Relaxed point defects in GeSi7 (R-3m)

Each is one defect in a periodic cell, named by the atoms that it adds and removes. Nearby atoms may have rearranged, and its site needn't be the most stable one. Unless it was free, the lattice is the bulk crystal's, which may come from another functional.

One interstitial Ge atom (Ge9Si56, charge -2), loosely relaxed in r2SCAN:
65
Lattice="-7.7352 -4.4659 6.315 0 8.9318 6.315 -7.7352 4.4659 -6.315" pbc="T T T"
Si -11.621 2.248 -1.968
Si -7.766 2.326 -1.979
Si -3.895 2.26 -1.967
Si -9.677 5.583 -1.969
Si -5.861 5.604 -1.973
Si -7.76 8.952 -1.978
Si -9.703 3.36 -1.155
Si -5.817 3.38 -1.181
Si -7.768 6.717 -1.187
Si -11.588 0.003 1.183
Ge -7.739 0.019 1.194
Si -3.934 0.015 1.188
Si -13.512 3.429 1.192
Si -9.689 3.351 1.205
Si -5.838 3.382 1.186
Si -2.078 3.426 1.239
Ge -11.584 6.737 1.18
Si -7.759 6.714 1.186
Ge -3.875 6.732 1.189
Si -5.822 9.971 1.216
Si -9.706 10.093 1.177
Si -9.668 1.116 1.993
Si -5.818 1.149 1.984
Si -13.447 1.219 2.019
Si -2.128 1.196 2.045
Si -11.56 4.494 1.977
Si -7.774 4.467 1.983
Si -3.954 4.511 2
Si -5.822 7.792 1.99
Si -9.655 7.868 1.977
Si -7.761 11.071 2.014
Si -7.758 -2.141 4.346
Si -9.66 1.109 4.333
Si -5.85 1.128 4.332
Si -11.605 4.528 4.311
Si -3.907 4.534 4.34
Si -13.478 7.775 4.287
Si -9.703 7.836 4.319
Si -5.805 7.813 4.335
Si -2.032 7.806 4.317
Si -7.764 4.477 4.353
Si -5.796 -1.093 5.141
Si -7.761 2.236 5.146
Ge -11.62 2.253 5.085
Ge -3.883 2.252 5.091
Si -13.554 5.562 5.146
Si -9.682 5.608 5.136
Si -1.952 5.595 5.129
Si -11.606 8.936 5.127
Ge -7.751 8.971 5.087
Si -3.909 8.954 5.137
Si -9.722 -1.105 5.178
Si -5.838 5.593 5.161
Ge -14.33 8.173 7.019
Ge -7.893 -2.986 7.147
Si -7.746 2.237 7.513
Si -9.675 5.61 7.502
Si -5.839 5.581 7.516
Si -7.784 -0.021 8.294
Si -5.804 3.338 8.263
Si -9.667 3.376 8.295
Si -11.625 6.682 8.303
Si -7.747 6.693 8.288
Si -3.91 6.703 8.298
Ge -7.759 4.458 11.235

One interstitial Ge atom (Ge9Si56, charge -4), loosely relaxed in r2SCAN:
65
Lattice="-7.7352 -4.4659 6.315 0 8.9318 6.315 -7.7352 4.4659 -6.315" pbc="T T T"
Ge -7.726 4.47 -5.107
Si -3.871 2.225 -1.965
Si -7.741 2.256 -1.985
Si -9.641 5.564 -1.992
Si -5.824 5.571 -1.982
Si -7.727 8.943 -2.004
Si -11.606 2.225 -1.93
Si -9.652 3.333 -1.168
Si -5.81 3.332 -1.183
Si -7.715 6.685 -1.228
Si -7.61 6.649 1.094
Ge -7.746 0.004 1.208
Si -3.869 -0.014 1.182
Si -1.941 3.346 1.182
Si -13.547 3.37 1.195
Si -9.663 3.367 1.196
Si -5.799 3.35 1.182
Ge -11.603 6.66 1.218
Ge -3.87 6.71 1.205
Si -9.633 10.032 1.167
Si -5.79 10.071 1.187
Si -11.603 0.034 1.368
Si -9.456 7.741 1.932
Si -13.53 1.141 2.018
Si -9.678 1.14 2.019
Si -5.772 1.115 1.977
Si -1.966 1.112 1.977
Si -11.604 4.403 2.016
Si -3.869 4.431 1.987
Si -7.722 4.452 1.959
Si -5.81 7.829 1.972
Si -7.718 11.128 1.998
Ge -11.606 8.65 2.912
Si -7.732 -2.209 4.33
Si -9.653 1.106 4.333
Si -5.834 1.1 4.323
Si -11.605 4.493 4.339
Si -7.749 4.477 4.31
Si -3.87 4.504 4.331
Si -13.48 7.78 4.344
Si -9.727 7.782 4.344
Si -5.785 7.801 4.314
Si -1.954 7.802 4.313
Si -9.666 -1.134 5.131
Si -5.823 -1.131 5.147
Ge -11.606 2.225 5.099
Si -7.762 2.219 5.087
Ge -3.87 2.229 5.089
Si -13.526 5.558 5.136
Si -9.684 5.559 5.135
Si -5.813 5.562 5.11
Si -1.928 5.563 5.107
Ge -7.752 8.913 5.091
Si -3.869 8.903 5.128
Si -11.605 8.933 5.401
Si -7.865 2.181 7.408
Si -9.686 5.606 7.5
Si -5.841 5.56 7.485
Si -6.018 3.268 8.247
Si -7.755 -0.015 8.275
Si -9.665 3.363 8.285
Si -11.607 6.69 8.319
Si -7.756 6.66 8.31
Si -3.87 6.668 8.293
Ge -7.721 4.446 11.405

One interstitial Ge atom (Ge9Si56, charge -1, atomic moments summing to 0.3 μB), loosely relaxed in r2SCAN:
65
Lattice="-7.7352 -4.4659 6.315 0 8.9318 6.315 -7.7352 4.4659 -6.315" pbc="T T T"
Si -11.617 2.249 -1.973
Si -7.763 2.316 -1.98
Si -3.892 2.257 -1.97
Si -9.678 5.584 -1.965
Si -5.858 5.597 -1.964
Si -7.76 8.952 -1.974
Si -9.698 3.363 -1.161
Si -5.819 3.373 -1.178
Si -7.768 6.717 -1.181
Si -11.576 -0.004 1.186
Ge -7.734 0.023 1.192
Si -3.92 0.013 1.187
Si -13.537 3.423 1.186
Si -9.695 3.354 1.203
Si -5.84 3.38 1.191
Si -2.067 3.428 1.237
Ge -11.594 6.732 1.187
Si -7.761 6.709 1.188
Ge -3.879 6.725 1.189
Si -5.818 9.962 1.223
Si -9.709 10.085 1.179
Si -9.667 1.122 1.995
Si -5.807 1.148 1.981
Si -13.422 1.217 2.027
Si -2.112 1.199 2.04
Si -11.583 4.488 1.987
Si -7.776 4.469 1.98
Si -3.953 4.508 2.006
Si -5.826 7.784 1.994
Si -9.658 7.862 1.977
Si -7.762 11.073 2.009
Si -7.762 -2.133 4.333
Si -9.665 1.116 4.335
Si -5.845 1.13 4.33
Si -11.608 4.524 4.321
Si -7.761 4.477 4.349
Si -3.91 4.529 4.345
Si -13.485 7.774 4.308
Si -9.698 7.834 4.321
Si -5.808 7.811 4.339
Si -2.036 7.801 4.314
Si -5.801 -1.092 5.133
Si -7.761 2.239 5.143
Ge -11.623 2.256 5.09
Ge -3.885 2.255 5.096
Si -9.683 5.608 5.135
Si -1.958 5.593 5.132
Si -11.605 8.94 5.13
Ge -7.752 8.971 5.087
Si -3.911 8.953 5.137
Si -9.72 -1.096 5.17
Si -13.554 5.559 5.15
Si -5.838 5.595 5.163
Ge -14.308 8.185 7.023
Ge -7.876 -2.992 7.099
Si -7.749 2.245 7.508
Si -9.678 5.607 7.502
Si -5.836 5.583 7.518
Si -7.786 0.002 8.299
Si -5.815 3.342 8.276
Si -9.672 3.376 8.29
Si -11.623 6.682 8.302
Si -7.753 6.697 8.281
Si -3.908 6.707 8.295
Ge -7.771 4.467 11.217

One interstitial Si atom (Ge8Si57, charge +2), relaxed in r2SCAN:
65
Lattice="-7.7352 -4.4659 6.315 0 8.9318 6.315 -7.7352 4.4659 -6.315" pbc="T T T"
Ge -7.754 4.469 -5.104
Si -3.883 2.247 -1.97
Si -7.741 2.284 -1.972
Si -9.662 5.582 -1.982
Si -5.837 5.578 -1.976
Si -7.752 8.938 -1.972
Si -11.615 2.281 -1.936
Si -9.664 3.369 -1.164
Si -5.809 3.362 -1.178
Si -7.743 6.7 -1.196
Ge -7.754 0 1.213
Si -3.885 0.101 1.156
Si -13.564 3.352 1.192
Si -9.676 3.355 1.197
Si -5.819 3.363 1.184
Si -1.949 3.363 1.187
Ge -11.62 6.637 1.167
Si -7.675 6.675 1.152
Ge -3.887 6.691 1.208
Si -9.651 10.076 1.162
Si -5.811 10.056 1.193
Si -11.62 0.024 1.283
Si -13.548 1.136 2.003
Si -9.693 1.139 2.004
Si -5.821 1.149 1.987
Si -1.952 1.15 1.99
Si -11.622 4.403 2.013
Si -3.885 4.439 1.981
Si -7.748 4.462 1.986
Si -9.596 7.796 1.954
Si -5.818 7.833 1.985
Si -7.729 11.151 2.001
Si -11.627 8.922 2.747
Si -7.765 -2.183 4.347
Si -9.67 1.116 4.341
Si -5.84 1.113 4.331
Si -11.62 4.493 4.349
Si -7.756 4.474 4.343
Si -3.882 4.513 4.323
Si -5.799 7.815 4.333
Si -1.972 7.817 4.332
Si -13.563 7.8 4.364
Si -9.674 7.803 4.362
Si -9.696 -1.101 5.14
Si -5.836 -1.101 5.146
Ge -11.623 2.236 5.11
Si -7.758 2.235 5.115
Ge -3.884 2.253 5.061
Si -13.552 5.568 5.143
Si -9.69 5.572 5.145
Si -5.82 5.586 5.108
Si -1.947 5.59 5.111
Si -3.886 8.943 5.111
Ge -7.731 8.964 5.114
Si -11.619 8.947 5.224
Si -7.833 2.207 7.463
Si -9.691 5.59 7.51
Si -5.851 5.609 7.474
Si -7.753 -0.005 8.301
Si -5.912 3.329 8.269
Si -9.689 3.366 8.299
Si -11.619 6.697 8.302
Si -7.772 6.682 8.32
Si -3.884 6.812 8.265
Ge -7.773 4.495 11.426

One interstitial Si atom (Ge8Si57, charge -2), loosely relaxed in r2SCAN:
65
Lattice="-7.7352 -4.4659 6.315 0 8.9318 6.315 -7.7352 4.4659 -6.315" pbc="T T T"
Ge -7.73 4.463 -5.087
Si -11.645 2.232 -2.05
Si -7.756 2.295 -1.969
Si -3.886 2.284 -1.994
Si -9.655 5.587 -1.985
Si -5.834 5.614 -1.99
Si -7.738 8.965 -2.006
Si -9.74 3.335 -1.254
Si -5.836 3.397 -1.151
Si -7.748 6.771 -1.216
Si -7.85 4.52 0.652
Si -9.798 3.353 1.091
Si -7.743 6.781 1.145
Si -11.584 0.032 1.196
Ge -7.718 0.018 1.202
Si -3.84 -0.045 1.15
Si -5.679 3.309 1.223
Si -13.537 3.361 1.183
Si -1.917 3.356 1.176
Ge -11.618 6.709 1.211
Ge -3.858 6.695 1.226
Si -9.659 10.03 1.187
Si -5.8 10.049 1.196
Si -13.503 1.133 1.98
Si -5.735 1.092 1.975
Si -1.965 1.117 1.976
Si -9.635 1.193 2.015
Si -3.817 4.44 2.02
Si -11.642 4.46 2.007
Si -9.659 7.814 2.003
Si -5.813 7.814 2.008
Si -7.735 11.125 2.003
Si -7.531 3.187 2.668
Si -7.742 -2.168 4.341
Si -5.858 1.163 4.322
Si -9.705 7.823 4.346
Si -5.772 7.828 4.349
Si -1.965 7.834 4.341
Si -9.632 1.155 4.372
Si -11.616 4.512 4.351
Si -3.878 4.508 4.357
Si -13.51 7.829 4.36
Si -7.733 4.503 4.513
Si -9.684 -1.092 5.122
Si -5.798 -1.085 5.116
Ge -11.608 2.245 5.115
Ge -3.881 2.236 5.099
Si -13.548 5.598 5.141
Si -1.933 5.599 5.134
Ge -7.74 8.952 5.097
Si -3.862 8.969 5.123
Si -9.691 5.603 5.174
Si -5.799 5.606 5.16
Si -11.609 8.959 5.15
Si -7.743 2.254 5.254
Si -9.683 5.604 7.525
Si -5.806 5.597 7.501
Si -7.738 2.231 7.576
Si -7.727 -0.013 8.281
Si -9.647 3.371 8.318
Si -5.826 3.375 8.329
Si -11.606 6.715 8.29
Si -7.738 6.688 8.309
Si -3.868 6.663 8.255
Ge -7.739 4.496 11.431

One interstitial Si atom (Ge8Si57, charge +1, atomic moments summing to 0.3 μB), loosely relaxed in r2SCAN:
65
Lattice="-7.7352 -4.4659 6.315 0 8.9318 6.315 -7.7352 4.4659 -6.315" pbc="T T T"
Ge -7.752 4.482 -5.089
Si -3.884 2.249 -1.973
Si -7.745 2.277 -1.973
Si -9.667 5.577 -1.982
Si -5.834 5.576 -1.978
Si -7.753 8.936 -1.972
Si -11.619 2.258 -1.946
Si -9.676 3.362 -1.171
Si -5.813 3.359 -1.177
Si -7.743 6.694 -1.201
Si -7.658 6.671 1.147
Ge -7.756 0.016 1.226
Si -3.884 0.07 1.171
Si -13.561 3.362 1.188
Si -9.678 3.364 1.189
Si -5.816 3.36 1.185
Si -1.951 3.361 1.187
Ge -11.621 6.666 1.171
Ge -3.886 6.705 1.21
Si -9.649 10.083 1.172
Si -5.797 10.069 1.19
Si -11.62 0.044 1.272
Si -13.54 1.148 2.008
Si -9.701 1.15 2.01
Si -5.808 1.146 1.991
Si -1.962 1.148 1.993
Si -11.62 4.42 2.009
Si -3.885 4.446 1.986
Si -7.745 4.459 1.983
Si -9.542 7.805 1.966
Si -5.817 7.845 1.988
Si -7.717 11.151 2
Si -11.619 8.819 2.678
Si -7.762 -2.19 4.343
Si -9.673 1.114 4.339
Si -5.837 1.109 4.331
Si -11.62 4.503 4.349
Si -7.753 4.47 4.343
Si -3.884 4.522 4.331
Si -5.799 7.819 4.335
Si -1.971 7.821 4.336
Si -13.558 7.798 4.353
Si -9.68 7.8 4.354
Si -9.692 -1.105 5.139
Si -5.829 -1.107 5.142
Ge -11.623 2.243 5.108
Si -7.76 2.228 5.113
Ge -3.886 2.257 5.062
Si -13.554 5.573 5.143
Si -9.687 5.575 5.145
Si -5.826 5.59 5.117
Si -1.944 5.592 5.119
Si -3.886 8.946 5.123
Ge -7.74 8.956 5.125
Si -11.62 8.927 5.206
Si -7.849 2.206 7.462
Si -9.706 5.604 7.507
Si -5.855 5.616 7.486
Si -7.756 -0.006 8.298
Si -5.964 3.339 8.281
Si -9.691 3.38 8.304
Si -11.62 6.718 8.3
Si -7.786 6.686 8.315
Si -3.885 6.769 8.272
Ge -7.764 4.488 11.44

One interstitial Si atom (Ge8Si57, charge -1, atomic moments summing to 0.3 μB), loosely relaxed in r2SCAN:
65
Lattice="-7.7352 -4.4659 6.315 0 8.9318 6.315 -7.7352 4.4659 -6.315" pbc="T T T"
Ge -7.736 4.468 -5.089
Si -11.616 2.256 -2.015
Si -7.738 2.287 -1.982
Si -3.861 2.257 -2.013
Si -9.647 5.609 -1.989
Si -5.825 5.611 -1.991
Si -7.738 8.983 -2.005
Si -9.681 3.372 -1.212
Si -5.797 3.376 -1.21
Si -7.736 6.792 -1.227
Si -7.736 4.545 0.581
Si -7.737 6.8 1.138
Si -11.608 -0.003 1.179
Ge -7.738 -0.007 1.2
Si -3.865 -0.004 1.179
Si -9.744 3.317 1.154
Si -5.725 3.315 1.156
Si -13.53 3.359 1.186
Si -1.941 3.358 1.186
Ge -11.611 6.705 1.22
Ge -3.864 6.706 1.221
Si -9.667 10.046 1.19
Si -5.804 10.047 1.19
Si -13.506 1.126 1.977
Si -9.675 1.127 2.008
Si -5.799 1.124 2.006
Si -1.967 1.126 1.979
Si -11.612 4.456 2.017
Si -3.859 4.456 2.017
Si -9.661 7.824 2.004
Si -5.814 7.825 2.004
Si -7.736 11.129 1.992
Si -7.732 3.152 2.632
Si -7.737 -2.172 4.349
Si -9.698 7.825 4.346
Si -5.775 7.825 4.346
Si -9.63 1.143 4.363
Si -5.843 1.144 4.361
Si -11.603 4.513 4.359
Si -3.872 4.514 4.358
Si -13.507 7.833 4.354
Si -1.965 7.835 4.354
Si -7.738 4.49 4.504
Si -9.683 -1.098 5.128
Si -5.792 -1.097 5.128
Ge -11.601 2.245 5.113
Ge -3.872 2.245 5.111
Si -13.54 5.605 5.139
Si -1.934 5.606 5.139
Si -11.605 8.962 5.14
Ge -7.736 8.951 5.096
Si -3.868 8.962 5.14
Si -9.679 5.607 5.166
Si -5.796 5.607 5.165
Si -7.737 2.247 5.257
Si -9.675 5.594 7.514
Si -5.798 5.594 7.514
Si -7.738 2.235 7.579
Si -7.736 -0.004 8.285
Si -9.652 3.372 8.328
Si -5.822 3.372 8.328
Si -11.604 6.693 8.276
Si -7.736 6.672 8.316
Si -3.868 6.692 8.275
Ge -7.736 4.495 11.432
